Relaxed structures from a DFT study of these cases:
- an O vacancy with added 2 F near the interface of amorphous Al2O3 on amorphous InGaZn4O7
- an O vacancy near the interface of amorphous Al2O3 on amorphous InGaZn4O7

They can include metastable forms and reference structures, such as a clean host or a free molecule. Learned potentials proposed many of the starting structures, and made any amorphous part.

A periodic cell (Al52F2Ga11In11O154Zn44), relaxed in HSE06:
274
Lattice="11 0 0 0 11 0 0 0 25.5228" pbc="T T T"
Zn 3.559 4.406 0.038
O 5.57 3.98 0.141
Zn 0.549 1.327 0.17
O 8.509 7.625 0.245
Al 10.639 4.587 0.307
Zn 5.042 8.586 0.324
Zn 2.186 6.983 0.386
Zn 10.494 7.897 0.426
Ga 6.644 0.464 0.478
In 7.336 5.683 0.529
O 6.996 9.688 0.541
O 3.176 8.833 0.749
Zn 8.609 2.286 1.371
O 2.947 5.6 1.417
O 5.951 7.135 1.358
O 3.979 1.851 1.638
O 10.422 1.55 1.792
O 7.762 4.028 1.987
O 6.88 1.366 2.062
O 10.781 4.513 2.106
O 0.85 7.588 2.081
In 7.699 8.429 2.092
In 5.7 3.169 2.288
Zn 4.414 6.495 2.395
Zn 1.334 5.689 2.608
Zn 2.365 8.918 2.616
Zn 10.762 10.885 2.79
O 9.545 9.358 2.873
O 1.704 10.718 2.873
Ga 3.071 0.963 3.007
Zn 0.354 2.744 3.127
O 8.32 6.739 3.15
O 4.793 4.817 3.289
In 9.011 4.708 3.577
Zn 10.578 7.783 3.593
O 3.768 7.911 3.601
O 6.948 9.607 3.593
O 2.201 2.453 3.75
O 4.409 0.014 3.809
Zn 6.337 0.632 3.833
O 5.624 2.506 4.353
Zn 5.266 8.949 4.414
O 1.942 5.471 4.465
Ga 8.661 10.013 4.532
O 10.23 3.282 4.627
In 3.362 3.87 4.707
O 10.297 0.127 4.763
Zn 5.729 5.642 4.794
O 10.08 6.268 4.914
O 0.965 8.426 4.885
O 7.572 4.95 5.138
Ga 8.1 6.914 5.059
Zn 2.612 7.319 5.112
O 7.72 0.417 5.308
O 6.302 7.351 5.4
Zn 0.954 10.332 5.412
O 8.931 8.528 5.62
Zn 4.3 0.502 5.687
In 0.35 4.813 5.806
Zn 9.456 1.583 5.896
O 4.67 4.604 6.087
O 2.456 0.279 6.213
In 6.492 3.212 6.183
O 5.146 9.773 6.177
In 10.713 7.939 6.612
O 1.892 3.625 6.672
O 3.346 7.762 6.848
Zn 6.685 10.883 6.902
O 5.358 1.481 7.013
Zn 1.558 1.714 7.059
F 9.818 4.465 7.141
O 8.103 2.263 7.19
Zn 5.481 8.149 7.181
O 0.682 6.287 7.444
O 0.757 9.537 7.409
Zn 2.878 9.618 7.401
O 10.73 1.512 7.569
Zn 4.737 5.151 7.948
F 9.069 7.382 8.023
O 6.285 4.04 8.207
Zn 2.386 6.874 8.256
O 6.766 9.682 8.43
Zn 9.646 2.937 8.46
Ga 2.021 3.899 8.541
O 5.7 6.779 8.529
Zn 4.243 1.226 8.565
Zn 0.096 10.887 8.625
Zn 6.989 2.352 8.837
O 2.596 2.179 8.923
O 3.851 10.346 8.93
Zn 7.268 5.595 9.007
Zn 10.368 5.695 8.98
O 3.193 5.17 9.121
O 0.492 4.049 9.503
O 8.792 4.562 9.47
In 8.235 8.752 9.508
O 9.619 10.236 9.745
O 2.458 7.756 9.921
O 5.688 1.406 9.976
O 8.578 2.095 10.107
Zn 5.684 10.309 10.064
O 1.213 0.016 10.26
O 10.555 7.048 10.374
Zn 5.507 7.323 10.388
O 7.544 7.104 10.498
In 2.876 9.664 10.698
Ga 8.652 0.454 10.867
In 2.158 1.748 10.991
Ga 1.179 7.283 11.123
Ga 8.449 3.706 11.157
Zn 3.504 5.134 11.219
O 7.342 10.234 11.218
O 4.809 8.909 11.252
Ga 5.419 2.498 11.422
O 6.616 3.917 11.38
Zn 0.447 4.438 11.443
Zn 10.863 10.047 11.442
O 3.729 3.217 11.559
Zn 9.069 6.904 11.749
O 3.487 0.359 11.837
O 9.639 4.914 11.944
O 4.965 6.183 11.94
O 1.778 5.787 12.113
O 1.25 8.857 12.075
O 0.757 2.677 12.214
O 9.813 0.448 12.261
O 9.44 8.639 12.653
Zn 6.481 5.333 12.789
O 8.454 2.622 12.905
Zn 4.741 7.881 12.978
Zn 7.787 9.571 13.024
O 5.66 1.609 13.129
Ga 10.204 2.029 13.195
Al 4.135 0.546 13.432
O 8.003 6.238 13.65
Zn 0.046 8.578 13.703
Zn 9.67 5.301 13.873
O 3.037 7.544 13.91
Ga 7.113 2.426 14.129
Zn 4.311 3.281 14.067
Al 2.042 6.077 14.055
O 6.356 8.338 14.098
Zn 1.601 2.67 14.176
O 3.233 1.669 14.332
O 6.175 4.069 14.339
O 2.721 4.424 14.273
O 0.253 6.669 14.271
O 4.239 9.991 14.338
O 10.501 3.712 14.433
O 0.223 1.257 14.466
O 7.23 10.639 14.593
O 1.25 9.633 14.865
Al 7.558 7.321 14.991
Al 2.869 8.934 14.962
Al 5.805 9.765 15.243
Al 0.372 10.997 15.587
O 7.792 1.882 15.777
O 9.022 7.823 15.87
Al 8.128 0.176 15.981
O 4.343 5.681 16.018
O 1.856 6.022 16.032
O 9.714 10.417 15.965
Al 10.761 3.759 16.139
Al 5.889 4.769 16.062
Al 0.219 6.703 16.09
O 4.595 3.245 16.175
Al 2.976 4.416 16.169
O 6.796 6.371 16.236
O 1.492 3.251 16.286
O 5.339 0.162 16.547
O 10.117 5.415 16.603
O 3.184 8.428 16.608
O 6.364 8.897 16.688
O 7.396 4.151 16.974
Al 9.724 8.961 16.976
O 0.893 0.526 17.099
Al 4.833 1.774 17.108
O 0.327 8.194 17.08
O 9.84 2.862 17.265
Al 3.475 6.487 17.392
Al 7.95 2.529 17.532
Al 8.543 5.363 17.538
Al 1.609 1.989 17.552
O 7.734 0.003 17.726
Al 6.4 7.449 17.784
Al 1.918 8.657 17.838
O 3.28 1.517 17.94
O 3.067 4.715 17.947
Al 6.078 10.239 17.966
O 6.159 2.328 18.209
O 4.992 6.57 18.429
O 7.755 6.582 18.563
O 2.389 7.186 18.62
O 9.475 9.428 18.673
O 1.08 2.929 18.944
O 2.215 10.029 18.858
O 8.769 1.889 19.101
Al 10.178 3.061 19.112
O 9.154 4.567 19.095
O 5.976 8.816 19.061
Al 8.929 0.13 19.24
O 5.081 0.118 19.319
Al 3.322 0.338 19.261
Al 2.493 4.176 19.492
Al 5.717 3.081 19.72
O 6.423 4.678 20.046
O 3.918 3.078 20.093
O 1.112 5.28 20.069
Al 8.162 5.619 20.136
Al 5.165 5.919 20.055
Al 9.993 8.505 20.066
O 0.717 8.406 20.157
O 10.668 0.238 20.266
Al 2.002 6.947 20.324
O 9.31 6.999 20.45
Al 1.175 10.138 20.43
Al 5.019 8.632 20.538
O 3.549 5.556 20.622
O 7.751 10.784 20.559
O 2.44 0.413 20.805
Al 6.1 0.322 20.854
O 10.502 3.009 20.95
O 3.298 8.314 20.96
O 5.874 2.042 21.142
O 5.839 7.149 21.157
Al 0.55 4.338 21.416
O 5.285 9.962 21.642
Al 10.734 1.407 21.672
O 9.514 9.171 21.654
Al 4.213 2.594 21.825
O 2.168 3.742 22.028
O 8.374 5.524 21.992
O 1.816 6.625 22.124
Al 9.022 7.27 22.176
Al 8.389 10.45 22.235
O 0.931 10.069 22.372
O 9.232 1.082 22.532
Al 3.258 5.317 22.484
Al 2.328 0.307 22.603
Al 2.962 8.045 22.729
O 3.94 1.129 22.787
O 4.675 4.046 22.777
O 1.05 1.617 22.934
O 6.825 0.294 22.972
O 10.773 4.793 22.956
Al 5.95 7.209 23.024
O 7.628 7.892 23.006
O 4.194 6.803 23.13
Al 8.943 4.559 23.309
O 10.421 7.469 23.265
O 7.538 3.349 23.352
Al 10.599 9.283 23.365
Al 5.056 10.531 23.366
Al 7.882 1.633 23.519
O 3.255 9.808 23.459
Al 0.812 6.341 23.645
Al 1.637 3.268 23.769
Al 6.013 4.178 23.911
O 8.94 9.888 23.91
O 2.26 5.081 24.067
O 6.504 5.839 24.083
O 5.745 8.829 24.063
O 1.925 7.845 24.203
Al 7.688 8.813 24.562
O 3.031 2.754 24.75
Al 2.103 9.55 24.973
O 5.048 0.38 25.058
O 0.392 3.171 25.104
O 9.027 4.729 25.087
O 0.28 9.507 25.076
O 7.999 1.453 25.237
O 2.164 0.322 25.379
O 0.313 6.145 25.405
Al 3.618 1.331 25.506

A periodic cell (Al52F2Ga11In11O154Zn44), relaxed in HSE06:
274
Lattice="11 0 0 0 11 0 0 0 25.5228" pbc="T T T"
Al 3.599 1.325 0.015
Zn 3.55 4.374 0.032
Zn 0.537 1.319 0.177
O 5.497 3.88 0.155
O 8.541 7.742 0.156
Al 10.652 4.572 0.301
Zn 2.213 6.964 0.35
Zn 5.048 8.615 0.334
Zn 10.488 7.893 0.41
Ga 6.615 0.462 0.475
In 7.501 5.791 0.639
O 6.978 9.698 0.556
O 3.165 8.829 0.753
Zn 8.614 2.213 1.386
O 2.948 5.59 1.405
O 5.934 7.191 1.373
O 3.954 1.817 1.674
O 10.428 1.501 1.828
O 7.745 3.87 1.989
O 6.855 1.303 2.087
O 10.824 4.447 2.091
O 0.847 7.586 2.085
In 7.714 8.415 2.092
In 5.696 3.132 2.269
Zn 4.428 6.478 2.352
O 8.437 6.492 2.498
Zn 1.325 5.679 2.553
Zn 2.364 8.88 2.601
Zn 10.719 10.851 2.827
Ga 3.066 0.921 3.043
O 9.526 9.304 2.954
O 1.683 10.659 3.04
Zn 0.337 2.748 3.146
O 4.791 4.793 3.268
In 8.96 4.72 3.492
Zn 10.565 7.727 3.587
O 3.771 7.872 3.606
O 6.961 9.536 3.648
Zn 6.361 0.563 3.823
O 2.18 2.424 3.759
O 4.43 10.944 3.789
O 5.508 2.439 4.394
O 1.914 5.462 4.428
Zn 5.23 8.954 4.418
Ga 8.648 9.935 4.618
O 10.222 3.347 4.677
In 3.364 3.855 4.66
Zn 5.689 5.689 4.748
O 10.278 0.093 4.813
O 9.925 6.229 4.812
O 0.944 8.391 4.894
O 7.501 4.912 5.035
Zn 2.605 7.288 5.088
Zn 1.079 10.369 5.263
O 7.69 0.358 5.38
O 6.334 7.332 5.454
Zn 4.387 0.627 5.634
Ga 8.121 6.75 5.559
In 0.324 4.864 5.721
O 8.934 8.485 5.747
Zn 9.451 1.543 5.931
O 2.533 0.385 6.107
In 6.478 3.249 6.149
O 4.633 4.629 6.061
O 5.022 9.747 6.209
O 1.8 3.655 6.652
In 10.791 8.103 6.669
O 3.282 7.712 6.84
Zn 6.621 10.784 6.92
Zn 1.547 1.712 6.998
O 5.459 1.472 7.06
O 8.227 2.502 7.128
Zn 5.425 8.097 7.189
F 8.468 6.173 7.278
Zn 2.999 9.673 7.305
O 0.508 6.226 7.385
O 0.911 9.673 7.368
O 10.738 1.542 7.58
Zn 4.676 5.129 7.946
O 6.23 4.025 8.185
Zn 2.328 6.854 8.248
Zn 9.721 2.938 8.543
Ga 1.965 3.885 8.514
O 5.62 6.754 8.546
F 9.693 8.005 8.459
O 6.712 9.649 8.459
Zn 4.25 1.27 8.563
Zn 0.123 10.901 8.638
Zn 7.003 2.349 8.753
O 2.588 2.192 8.898
Zn 7.263 5.609 8.877
O 3.862 10.389 8.912
Zn 10.312 5.789 8.991
O 3.11 5.174 9.108
O 0.399 4.016 9.42
O 8.815 4.571 9.388
In 8.203 8.902 9.627
O 9.62 10.383 9.794
O 2.406 7.8 9.876
O 5.714 1.425 9.959
O 8.555 2.13 10.083
Zn 5.652 10.351 10.082
O 1.227 0.057 10.274
O 7.59 7.125 10.438
Zn 5.544 7.322 10.391
O 10.682 6.765 10.595
In 2.875 9.697 10.654
Ga 8.658 0.543 10.95
In 2.158 1.789 10.998
Ga 8.408 3.726 11.114
Zn 3.531 5.127 11.237
Ga 1.276 7.291 11.199
O 4.804 8.913 11.232
O 7.338 10.299 11.251
Ga 5.429 2.503 11.409
O 6.595 3.945 11.367
Zn 0.382 4.546 11.384
O 3.738 3.219 11.524
Zn 10.884 10.108 11.457
O 3.508 0.38 11.811
Zn 9.052 6.898 11.759
O 4.982 6.203 11.945
O 9.558 4.864 11.972
O 1.846 5.772 12.148
O 1.267 8.897 12.078
O 0.75 2.765 12.187
O 9.844 0.488 12.312
O 9.439 8.667 12.607
Zn 6.485 5.338 12.803
O 8.423 2.578 12.876
Zn 4.741 7.907 12.972
Zn 7.796 9.588 13.05
O 5.657 1.626 13.126
Ga 10.211 2.103 13.207
Al 4.136 0.555 13.415
O 7.998 6.281 13.647
Zn 0.035 8.589 13.691
Zn 9.653 5.329 13.885
O 3.041 7.558 13.909
Ga 7.119 2.424 14.133
Zn 4.336 3.271 14.1
Al 2.067 6.077 14.064
O 6.353 8.365 14.098
Zn 1.622 2.703 14.154
O 3.233 1.674 14.316
O 6.193 4.078 14.35
O 2.749 4.423 14.289
O 0.259 6.679 14.261
O 4.237 10.007 14.333
O 10.463 3.731 14.441
O 0.251 1.304 14.458
O 7.226 10.659 14.603
O 1.242 9.65 14.85
Al 7.548 7.35 15.002
Al 2.863 8.952 14.958
Al 5.796 9.787 15.255
Al 0.381 0.029 15.569
O 7.797 1.897 15.787
O 9.019 7.86 15.854
Al 8.134 0.192 15.988
O 4.351 5.687 16.031
O 1.862 6.025 16.025
O 9.725 10.445 15.956
Al 10.765 3.775 16.142
Al 5.901 4.782 16.072
Al 0.231 6.714 16.083
O 4.605 3.249 16.184
Al 2.984 4.42 16.18
O 6.799 6.386 16.24
O 1.494 3.268 16.285
O 5.34 0.17 16.554
O 10.121 5.436 16.602
O 3.183 8.442 16.601
O 6.355 8.902 16.693
O 7.404 4.168 16.982
Al 9.737 8.984 16.966
O 0.902 0.541 17.087
Al 4.842 1.781 17.124
O 0.333 8.203 17.07
O 9.846 2.882 17.268
Al 3.489 6.489 17.407
Al 7.958 2.547 17.538
Al 1.614 2.002 17.551
Al 8.556 5.374 17.552
O 7.738 0.002 17.726
Al 6.405 7.459 17.796
Al 1.922 8.662 17.836
O 3.284 1.53 17.944
O 3.072 4.721 17.956
Al 6.081 10.245 17.976
O 6.17 2.341 18.214
O 5.001 6.573 18.443
O 7.765 6.596 18.569
O 2.397 7.195 18.621
O 9.483 9.433 18.667
O 1.086 2.937 18.945
O 2.214 10.036 18.851
O 8.777 1.896 19.095
Al 10.186 3.071 19.115
O 9.158 4.576 19.103
O 5.976 8.822 19.072
Al 8.934 0.136 19.238
O 5.085 0.136 19.317
Al 3.324 0.342 19.258
Al 2.501 4.181 19.507
Al 5.728 3.091 19.726
O 6.432 4.687 20.049
O 3.932 3.089 20.109
O 1.116 5.291 20.067
Al 8.161 5.624 20.148
Al 5.169 5.923 20.073
O 0.718 8.41 20.147
Al 9.992 8.501 20.06
O 10.662 0.251 20.259
Al 2.006 6.953 20.328
Al 1.167 10.144 20.421
O 9.319 6.993 20.46
O 7.745 10.795 20.547
O 3.552 5.559 20.633
Al 5.026 8.63 20.555
O 2.433 0.419 20.791
Al 6.098 0.334 20.862
O 10.509 3.024 20.948
O 3.3 8.314 20.967
O 5.894 2.058 21.148
O 5.837 7.147 21.179
Al 0.547 4.359 21.419
O 9.506 9.18 21.639
O 5.272 9.976 21.639
Al 10.729 1.42 21.666
Al 4.246 2.612 21.843
O 2.161 3.754 22.031
O 8.351 5.541 22.009
O 1.816 6.626 22.129
Al 9.011 7.287 22.181
Al 8.392 10.474 22.216
O 0.926 10.073 22.355
O 9.217 1.116 22.514
Al 3.26 5.318 22.5
Al 2.328 0.312 22.58
Al 2.962 8.049 22.734
O 3.941 1.135 22.77
O 4.688 4.061 22.811
O 1.049 1.611 22.925
O 6.816 0.308 22.962
O 10.76 4.811 22.954
O 7.614 7.918 22.996
O 4.193 6.807 23.149
Al 5.956 7.203 23.066
Al 8.926 4.577 23.327
O 10.419 7.483 23.26
O 7.531 3.366 23.386
Al 10.594 9.297 23.358
Al 5.045 10.543 23.363
Al 7.873 1.646 23.524
O 3.236 9.827 23.465
Al 0.799 6.345 23.642
Al 1.624 3.255 23.761
O 8.941 9.932 23.88
Al 6.016 4.198 23.99
O 2.253 5.075 24.075
O 5.732 8.854 24.061
O 6.513 5.859 24.186
O 1.917 7.853 24.2
Al 7.683 8.868 24.54
O 2.988 2.721 24.759
Al 2.092 9.555 24.98
O 5.024 0.386 25.056
O 0.362 3.145 25.081
O 9.044 4.742 25.099
O 0.274 9.521 25.067
O 7.985 1.432 25.241
O 0.321 6.139 25.41
O 2.152 0.304 25.465
